Relaxed crystal structures

TiGeO4 (P2/c), relaxed in PBEsol:
{"group": "P2/c", "cell": {"a": 4.446, "b": 5.404, "c": 4.848, "beta": 88.98}, "sites": [["Ti", "2e", 0, 0.1629, 0.25], ["Ge", "2f", 0.5, 0.6551, 0.25], ["O", "4g", 0.2741, 0.3858, 0.4254], ["O", "4g", 0.2343, 0.1196, 0.9148]]}

TiGeO4 (Pnc2), relaxed in r2SCAN:
{"group": "Pnc2", "cell": {"a": 4.839, "b": 4.468, "c": 5.371}, "sites": [["Ti", "2a", 0, 0, 0.17], ["Ge", "2b", 0.5, 0, 0.8258], ["O", "4c", 0.1778, 0.2812, 0.3667], ["O", "4c", 0.3331, 0.7362, 0.5958]]}

TiGeO4 (P21212), relaxed in PBEsol:
{"group": "P2_12_12", "cell": {"a": 4.814, "b": 4.452, "c": 5.425}, "sites": [["Ti", "2a", 0, 0, 0.9237], ["Ge", "2b", 0, 0.5, 0.4213], ["O", "4c", 0.1682, 0.2782, 0.1441], ["O", "4c", 0.325, 0.7371, 0.3634]]}
